Relaxed surfaces of K11Rb3P4O16Se3 (P1)

Miller indices refer to the conventional cell with roughly a = 7.7 Å, b = 9.9 Å, c = 10.3 Å, alpha = 86.8°, beta = 72.5°, gamma = 70.9°. A slab's termination, or an adsorbate's site, needn't be the most stable one. Unless it was free, the lattice is the bulk crystal's, which may come from another functional.

A (10-1) slab (33 K, 48 O, 12 P, 9 Rb and 9 Se atoms), relaxed in r2SCAN with the first 42 atoms held:
111
Lattice="9.8701 0 0 3.0827 14.222 0 0 0 30.7404" pbc="T T F"
K 6.413 7.751 12.5
K 5.433 13.666 12.821
K 11.546 11.326 12.935
K 7.584 2.789 13.268
Se 2.349 5.649 13.261
Rb 9.723 7.916 13.876
O 8.83 0.53 14.128
Se 3.325 7.655 14.073
Rb 9.068 13.853 14.055
O 8.189 5.342 14.224
K 5.418 5.077 14.374
O 3.299 1.23 14.518
K 5.027 10.531 14.518
O 9.528 10.706 14.456
K 0.99 2.502 14.6
O 7.388 9.344 14.657
O 5.428 2.519 14.812
O 3.336 12.658 14.761
O 7.36 11.82 15.119
P 8.207 10.523 15.254
P 12.374 13.857 15.312
P 4.154 2.021 15.544
P 8.422 5.231 15.753
O 3.331 3.209 16.113
O 9.28 3.975 16.089
O 11.131 13.334 16.08
K 5.646 13.485 16.08
O 0.279 0.487 16.278
O 9.159 6.483 16.299
Se 3.521 7.932 16.416
O 7.051 5.11 16.474
K 1.685 5.303 16.497
K 11.328 10.747 16.528
O 4.571 1.081 16.716
O 8.567 10.245 16.738
Rb 7.438 1.971 16.883
K 6.914 7.895 17.034
K 8.927 13.016 17.485
K 4.864 4.709 17.806
K 1.107 2.369 17.92
Se 4.863 10.914 18.246
K 10.098 8.055 18.253
Se 9.806 0.892 8.028
K 8.964 6.361 8.172
Rb 6.742 2.483 8.73
K 8.365 11.667 8.745
O 9.201 9.122 8.933
Se 10.343 2.95 8.993
Rb 6.323 8.558 9.121
O 5.479 0.007 9.262
K 11.652 11.463 9.391
O 7.012 5.48 9.468
K 5.853 14.132 9.481
O 3.997 10.221 9.553
O 4.884 4.138 9.876
K 2.645 5.328 9.874
O 6.125 11.504 9.936
O 10.571 7.255 9.986
P 9.739 8.543 10.272
P 5.783 5.274 10.4
O 4.964 6.598 10.46
P 4.777 11.076 10.57
P 8.936 14.117 10.755
K 3.057 8.312 10.953
O 10.604 9.591 11.014
O 3.938 12.331 10.963
O 9.844 12.863 10.972
O 8.526 8.157 11.163
K 9.025 0.13 11.343
O 6.612 1.154 11.253
Se 1.08 2.723 11.312
K 8.893 5.474 11.556
O 7.635 13.971 11.589
O 6.283 4.921 11.831
O 5.064 10.228 11.85
K 4.435 2.606 12.047
Rb 7.98 10.929 12.023
Rb 12.217 13.208 18.822
Rb 8.518 4.84 18.98
O 1.556 5.341 19.11
O 10.403 10.903 19.102
K 7.843 10.302 19.323
Se 5.789 12.868 19.257
K 4.423 1.509 19.378
O 8.865 1.856 19.406
O 6.786 0.434 19.631
O 5.903 6.296 19.627
K 3.56 7.477 19.721
O 8.01 7.682 19.742
O 6.668 2.906 20.143
O 2.707 3.32 20.138
P 7.567 1.635 20.228
P 1.894 4.618 20.448
O 11.636 9.149 20.446
P 6.769 7.198 20.542
P 10.858 10.491 20.528
O 5.939 8.423 21.009
O 11.746 11.594 21.134
O 10.448 4.236 21.175
K 0.82 1.565 21.346
O 2.71 5.576 21.336
K 4.054 10.309 21.342
K 5.029 4.568 21.437
O 9.598 10.296 21.427
Se 6.187 12.815 21.62
O 7.954 1.368 21.703
Rb 10.169 7.197 21.705
O 7.263 6.38 21.771
K 9.788 13.161 21.813
K 8.206 3.971 22.269
K 7.533 9.625 22.588

A (10-1) slab (33 K, 48 O, 12 P, 9 Rb and 9 Se atoms), relaxed in r2SCAN with the first 42 atoms held:
111
Lattice="9.8701 0 0 3.0827 14.222 0 0 0 30.5337" pbc="T T F"
K 3.899 2.485 12.614
K 2.92 8.401 12.935
K 9.033 6.061 13.049
Se 9.706 0.384 13.375
K 8.153 11.746 13.382
Rb 7.209 2.651 13.99
Se 0.811 2.389 14.187
Rb 6.554 8.588 14.169
O 9.399 9.487 14.242
O 5.675 0.077 14.338
K 5.987 14.033 14.488
K 2.513 5.266 14.632
O 7.014 5.441 14.57
O 3.868 10.186 14.632
K 11.429 11.458 14.714
O 4.875 4.078 14.771
O 10.692 7.393 14.875
O 5.997 11.476 14.926
O 4.846 6.555 15.233
P 5.693 5.258 15.368
P 9.86 8.592 15.426
P 4.723 10.978 15.658
P 8.991 14.188 15.867
O 8.617 8.068 16.194
K 3.133 8.22 16.194
O 3.9 12.165 16.227
O 9.849 12.931 16.203
O 6.645 1.217 16.413
O 10.718 9.444 16.392
Se 1.007 2.667 16.53
K 9.042 0.038 16.611
K 8.815 5.481 16.642
O 7.62 14.067 16.588
O 5.14 10.038 16.83
O 6.053 4.979 16.852
Rb 8.007 10.928 16.997
K 4.401 2.63 17.148
K 6.413 7.751 17.599
K 5.433 13.666 17.92
K 11.546 11.326 18.034
K 7.584 2.789 18.367
Se 2.349 5.649 18.36
Se 10.352 9.618 7.984
K 9.524 3.672 8.147
K 6.504 0.632 8.245
O 6.626 3.412 8.561
Rb 7.361 11.334 8.89
K 6.024 6.133 9.021
Se 11.015 11.682 8.954
Rb 3.86 3.137 9.14
O 6.227 8.74 9.365
O 4.483 0.177 9.541
O 1.356 4.943 9.526
K 9.275 6.817 9.499
K 3.415 8.74 9.496
O 8.2 1.959 9.862
O 3.612 6.037 9.853
P 7.242 3.193 9.979
O 5.48 13.017 10.007
K 3.211 14.132 10.093
O 8.085 4.449 10.324
O 2.399 1.289 10.465
P 2.266 5.711 10.539
P 6.339 14.202 10.481
P 6.471 8.746 10.891
O 6.142 2.945 11.03
O 1.544 7.018 10.985
K 10.419 3.017 11.202
O 7.397 7.537 11.26
O 7.163 10.048 11.362
Se 11.458 11.665 11.368
O 5.113 8.598 11.623
K 6.385 0.214 11.749
K 9.618 9.121 11.661
O 2.522 4.808 11.777
O 6.852 13.947 11.922
Rb 5.394 5.651 12.202
K 4.972 11.502 12.248
Rb 9.733 7.981 18.968
Rb 9.079 13.814 19.142
O 8.915 0.108 19.158
O 7.921 5.728 19.152
Se 3.3 7.643 19.219
O 3.358 1.067 19.55
O 9.417 10.825 19.47
K 4.979 10.474 19.589
O 5.482 2.404 19.737
O 7.353 9.386 19.712
K 1.045 2.218 19.895
K 5.233 5.004 19.948
O 7.212 11.859 20.202
O 3.247 12.312 20.199
P 8.121 10.599 20.304
O 9.172 3.918 20.405
P 4.233 1.912 20.529
P 12.303 13.617 20.515
P 8.441 5.281 20.555
O 3.415 3.109 21.037
O 9.406 6.35 21.118
O 10.978 13.225 21.212
O 0.16 0.334 21.417
O 7.247 5.12 21.52
Se 3.554 7.809 21.542
K 11.227 10.603 21.473
K 5.589 13.584 21.504
K 1.668 4.992 21.599
O 4.711 0.978 21.671
O 8.517 10.346 21.776
Rb 7.459 2.23 21.91
K 7.371 7.827 21.961
K 8.776 12.955 22.406

A (1-11) slab (33 K, 48 O, 12 P, 9 Rb and 9 Se atoms), relaxed in r2SCAN with the first 42 atoms held:
111
Lattice="10.8075 0 0 5.0281 13.4405 0 0 0 30.3066" pbc="T T F"
K 9.995 3.732 12.305
K 4.341 6.498 12.722
K 4.113 10.919 12.767
Se 9.307 8.274 12.935
K 4.13 0.279 12.96
K 12.042 6.325 13.732
O 13.391 8.763 13.704
Rb 0.542 0.735 13.783
K 11.447 11.314 13.804
O 8.375 2.016 13.907
K 5.772 3.112 13.92
O 13.668 12.926 13.853
O 6.656 11.582 14.148
K 6.323 8.938 14.234
O 3.214 4.716 14.312
Se 9.067 6.378 14.343
O 3.001 2.221 14.396
O 11.715 3.65 14.421
P 8.079 0.688 14.662
O 6.55 0.487 14.84
P 2.385 3.548 14.91
O 9.039 11.851 15.033
P 13.443 8.836 15.261
Se 6.965 6.006 15.367
P 7.549 11.671 15.421
O 4.116 8.796 15.731
O 12.78 10.15 15.754
K 9.333 3.419 15.936
O 12.688 7.636 15.882
O 8.799 0.741 16.039
K 4.28 0.912 16.235
Rb 9.963 9.213 16.166
O 7.34 10.377 16.252
O 7.089 12.886 16.273
Rb 4.388 11.694 16.388
O 2.413 3.62 16.461
K 3.989 6.025 16.466
K 11.771 12.161 17.122
K 1.089 1.487 17.539
K 11.668 5.909 17.584
Se 6.055 3.264 17.752
K 5.905 8.708 17.778
Se 12.458 13.006 7.966
K 2.346 2.503 8.305
K 7.17 5.076 8.43
Se 11.49 10.967 8.575
K 4.548 11.3 8.762
O 0.695 0.553 8.938
K 9.693 2.709 9.016
O 11.783 4.472 8.985
Rb 3.489 6.082 8.957
O 11.342 6.989 9.1
O 4.778 3.241 9.32
K 8.954 8.287 9.346
K 4.563 0.358 9.389
O 6.185 7.114 9.55
O 6.471 9.616 9.552
P 11.115 5.633 9.783
O 9.588 5.334 9.911
O 4.158 8.607 9.959
O 7.17 3.295 10.243
P 5.683 8.453 10.182
P 0.795 0.447 10.476
P 5.665 3.206 10.604
Se 10.595 11.072 10.814
O 2.29 0.433 10.917
K 12.514 8.465 10.928
O 5.115 12.616 11.008
O 10.911 1.695 11.106
O 11.783 5.665 11.2
Rb 8.058 0.642 11.289
O 5.391 1.894 11.385
O 5.28 4.409 11.51
K 7.464 5.916 11.502
K 7.295 11.079 11.502
Rb 2.549 3.296 11.62
O 5.942 8.413 11.723
O 9.842 3.988 18.465
K 8.195 6.148 18.472
Rb 13.246 9.145 18.498
K 8.748 1.306 18.589
K 7.597 11.572 18.609
O 10.44 10.512 18.708
O 10.293 7.973 18.889
O 3.904 6.743 19.004
O 4.911 10.686 19.105
K 3.249 4.007 19.248
O 4.994 13.201 19.176
Se 5.767 1.47 19.271
O 13.588 11.98 19.539
P 10.084 9.318 19.632
P 15.129 11.953 19.789
Se 3.575 0.894 19.977
P 10.104 3.963 20.005
O 8.606 9.459 20.089
O 11.633 3.902 20.235
O 6.148 7.054 20.208
P 4.611 6.81 20.396
O 9.396 2.752 20.643
O 9.522 5.264 20.634
K 11.136 12.079 20.626
O 11.031 9.352 20.88
Rb 6.807 4.125 21.118
O 4.358 5.496 21.148
K 6.127 9.638 21.149
Rb 12.216 6.479 21.17
O 4.002 8.015 21.175
K 0.505 1.191 21.329
O 4.604 11.88 21.311
K 8.547 7.348 21.496
K 13.505 10.058 21.747

A (120) slab (33 K, 48 O, 12 P, 9 Rb and 9 Se atoms), relaxed in r2SCAN with the first 41 atoms held:
111
Lattice="10.2662 0 0 4.0782 14.7346 0 0 0 29.8689" pbc="T T F"
K 7.624 8.993 12.254
K 2.314 5.669 12.366
K 5.895 5.636 12.576
K 0.945 2.239 12.667
K 6.574 0.111 13.41
K 5.903 11.583 13.431
Se 11.095 8.929 13.476
K 4.167 8.12 13.817
K 9.185 11.618 13.867
O 7.013 3.993 14.24
O 6.682 7.531 14.237
O 2.027 0.492 14.313
K 13.907 14.297 14.329
Rb 4.098 2.706 14.353
O 1.342 4.407 14.48
O 8.371 1.887 14.601
K 9.163 5.812 14.634
O 8.333 14.046 14.583
O 3.276 5.963 14.907
Se 12.505 10.202 14.9
O 7.636 9.75 15.029
P 7.545 2.994 15.304
P 7.003 14.424 15.292
P 6.922 8.443 15.47
P 2.126 5.168 15.586
O 6.27 13.124 15.746
Se 11.62 12.166 15.883
O 6.333 2.377 16.065
O 5.556 8.805 16.128
Rb 10.871 2.295 16.239
O 8.413 3.775 16.326
Rb 5.661 5.475 16.408
O 11.448 6.116 16.374
O 3.246 0.581 16.515
O 7.783 7.647 16.485
O 2.746 4.153 16.586
K 10.226 8.506 16.646
K 9.937 14.663 16.88
K 4.626 11.338 16.992
K 8.208 11.305 17.201
K 3.258 7.909 17.293
Se 10.731 5.294 7.977
K 8.368 14.018 8.324
K 7.118 5.36 8.878
K 7.459 9.049 8.908
K 1.86 2.185 9.122
O 5.389 7.371 9.102
O 7.765 11.699 9.058
K 3.678 5.31 9.219
O 4.449 1.645 9.383
O 3.5 9.079 9.482
Rb 5.043 11.549 9.659
O 13.343 13.644 9.79
K 7.018 0.229 9.924
K 11.351 8.339 9.986
Se 10.037 4.477 10.074
O 5.711 3.713 10.208
P 4.559 8.184 10.152
O 9.478 10.27 10.248
P 8.677 11.59 10.316
O 9.619 12.831 10.359
O 0.843 0.474 10.607
P 4.748 2.562 10.612
O 5.531 9.075 10.962
P 14.022 14.273 11.023
O 3.407 3.174 11.114
O 3.866 7.152 11.094
Rb 12.116 11.432 11.172
Se 9.128 6.251 11.325
O 7.784 11.597 11.586
O 5.419 1.702 11.71
O 8.891 0.37 11.823
Rb 7.326 14.421 11.848
O 4.307 13.137 11.934
K 7.83 2.846 12.089
K 4.065 2.458 17.993
Se 9.337 0.149 18.12
K 9.001 5.808 18.168
K 6.436 13.829 18.595
K 7.283 2.706 18.708
O 9.621 9.624 18.843
O 9.038 13.17 18.823
K 2.027 5.25 19.01
O 4.413 6.401 18.954
O 11.301 7.731 18.988
Rb 6.609 8.38 19.085
O 6.156 11.341 19.074
O 6.62 5.216 19.256
O 3.953 10.151 19.265
K 11.75 11.376 19.52
O 5.658 0.744 19.596
Se 0.528 1.378 19.587
P 10.248 8.539 19.796
O 4.45 4.073 19.922
P 5.204 5.431 19.877
P 4.952 11.055 20.036
P 9.302 14.056 20.068
O 9.108 7.589 20.243
O 4.256 12.392 20.418
Se 9.866 3.271 20.631
O 10.37 13.384 20.947
O 7.972 14.21 20.88
O 10.892 9.268 20.983
Rb 8.514 10.964 20.989
Rb 3.321 8.201 21.15
K 12.725 14.215 21.118
O 5.343 6.042 21.279
O 5.517 10.386 21.304
K 4.346 2.074 21.452
K 7.872 5.887 21.589
K 6.061 13.011 22.095
